Relaxed structures: I4/mmm In(101) on P63/mmc Tl(10-10)

10 cells of In(101) on 5 of Tl(10-10), with [3-1-3] along [2-423]; the film is strained by +2.2% and −0.6% in the plane and −1.1% along its normal. The learned potential PET-MAD placed the film on the substrate, for up to three pairs of terminations. DFT then relaxed up to 6 Å on each side of the interface, with the rest of the substrate held and the rest of the film rigid, and the same atoms of each slab alone.

The interface (In50Tl40), relaxed in r2SCAN+rVV10:
90
Lattice="-6.9977 5.5329 0 -3.4989 -11.0657 0 0 0 36" pbc="T T F"
Tl -5.261 -6.913 6.505
Tl -8.76 -1.381 6.505
Tl -5.261 -1.381 6.505
Tl -1.762 -1.381 6.505
Tl -5.261 4.152 6.505
Tl -3.52 -9.68 7.446
Tl -7.019 -4.147 7.446
Tl -3.52 -4.147 7.446
Tl -7.019 1.386 7.446
Tl -3.52 1.386 7.446
Tl -7.007 -6.915 9.519
Tl -3.508 -6.915 9.519
Tl -7.007 -1.382 9.519
Tl -3.508 -1.382 9.519
Tl -7.007 4.151 9.519
Tl -8.761 -4.146 10.473
Tl -5.262 -4.146 10.473
Tl -1.763 -4.146 10.473
Tl -5.262 1.386 10.473
Tl -1.763 1.386 10.473
Tl -8.713 -6.901 12.499
Tl -5.252 -6.924 12.497
Tl -8.74 -1.393 12.489
Tl -5.256 -1.386 12.489
Tl -1.759 -1.388 12.498
Tl -3.516 -9.698 13.342
Tl -6.985 -4.159 13.338
Tl -3.488 -4.17 13.34
Tl -6.986 1.396 13.362
Tl -3.514 1.385 13.39
Tl -3.481 -6.963 15.517
Tl -7.025 -1.364 15.568
Tl -3.521 -1.386 15.613
Tl -6.94 4.104 15.579
Tl -6.942 -7.002 15.71
Tl -8.677 -4.184 16.221
Tl -5.242 -4.173 16.233
Tl -1.808 -4.141 16.291
Tl -1.67 1.277 16.31
Tl -5.277 1.353 16.353
In -1.406 -1.242 18.624
In -3.279 -6.623 18.684
In -7.058 -2.256 18.727
In -5.392 3.482 18.773
In -6.535 -5.464 18.869
In -3.812 -3.413 18.948
In -4.407 -0.205 18.899
In -5.883 -8.643 19.043
In -7.528 0.936 19.045
In -9.792 -4.322 19.063
In -5.079 -6.77 21.595
In -8.279 -5.704 21.626
In -2.622 -4.679 21.599
In -5.836 -3.518 21.552
In -8.945 -2.378 21.584
In -3.278 -1.357 21.605
In -4.114 2.061 21.63
In -7.204 3.145 21.571
In -4.483 -10.148 21.662
In -6.418 -0.256 21.662
In -3.864 -8.162 24.291
In -7.013 -7.056 24.291
In -4.564 -4.843 24.291
In -7.713 -3.736 24.291
In -2.115 -2.63 24.291
In -5.264 -1.523 24.291
In -8.413 -0.416 24.291
In -2.815 0.69 24.291
In -5.964 1.797 24.291
In -6.663 5.116 24.291
In -5.748 -8.519 26.886
In -3.299 -6.305 26.886
In -6.448 -5.199 26.886
In -9.597 -4.092 26.886
In -3.999 -2.986 26.886
In -7.147 -1.879 26.886
In -1.549 -0.773 26.886
In -4.698 0.334 26.886
In -7.847 1.441 26.886
In -5.398 3.654 26.886
In -4.485 -9.973 29.574
In -5.185 -6.653 29.574
In -8.334 -5.547 29.574
In -2.736 -4.44 29.574
In -5.885 -3.334 29.574
In -9.034 -2.227 29.574
In -3.436 -1.121 29.574
In -6.585 -0.014 29.574
In -4.135 2.199 29.574
In -7.284 3.306 29.574

The strained slab of I4/mmm In(101) alone (In50), relaxed in r2SCAN+rVV10:
50
Lattice="-6.9977 5.5329 0 -3.4989 -11.0657 0 0 0 24" pbc="T T F"
In -5.647 -8.817 6.614
In -3.198 -6.605 6.615
In -6.349 -5.496 6.615
In -9.499 -4.39 6.614
In -3.892 -3.29 6.615
In -7.044 -2.181 6.616
In -1.444 -1.076 6.613
In -4.591 0.03 6.614
In -7.739 1.137 6.614
In -5.295 3.355 6.613
In -4.406 -10.195 9.315
In -5.102 -6.873 9.315
In -8.253 -5.764 9.315
In -2.648 -4.661 9.316
In -5.799 -3.556 9.316
In -8.952 -2.449 9.316
In -3.352 -1.343 9.315
In -6.499 -0.238 9.316
In -4.054 1.98 9.315
In -7.199 3.085 9.315
In -3.864 -8.326 11.99
In -7.013 -7.219 11.99
In -4.563 -5.006 11.99
In -7.712 -3.9 11.99
In -2.114 -2.793 11.99
In -5.263 -1.686 11.99
In -8.412 -0.58 11.99
In -2.814 0.527 11.99
In -5.963 1.633 11.99
In -6.663 4.953 11.99
In -5.747 -8.682 14.585
In -3.298 -6.469 14.585
In -6.447 -5.362 14.585
In -9.596 -4.256 14.585
In -3.998 -3.149 14.585
In -7.147 -2.043 14.585
In -1.549 -0.936 14.585
In -4.698 0.17 14.585
In -7.847 1.277 14.585
In -5.397 3.49 14.585
In -4.485 -10.137 17.273
In -5.184 -6.817 17.273
In -8.333 -5.71 17.273
In -2.735 -4.604 17.273
In -5.884 -3.497 17.273
In -9.033 -2.391 17.273
In -3.435 -1.284 17.273
In -6.584 -0.177 17.273
In -4.135 2.036 17.273
In -7.284 3.142 17.273
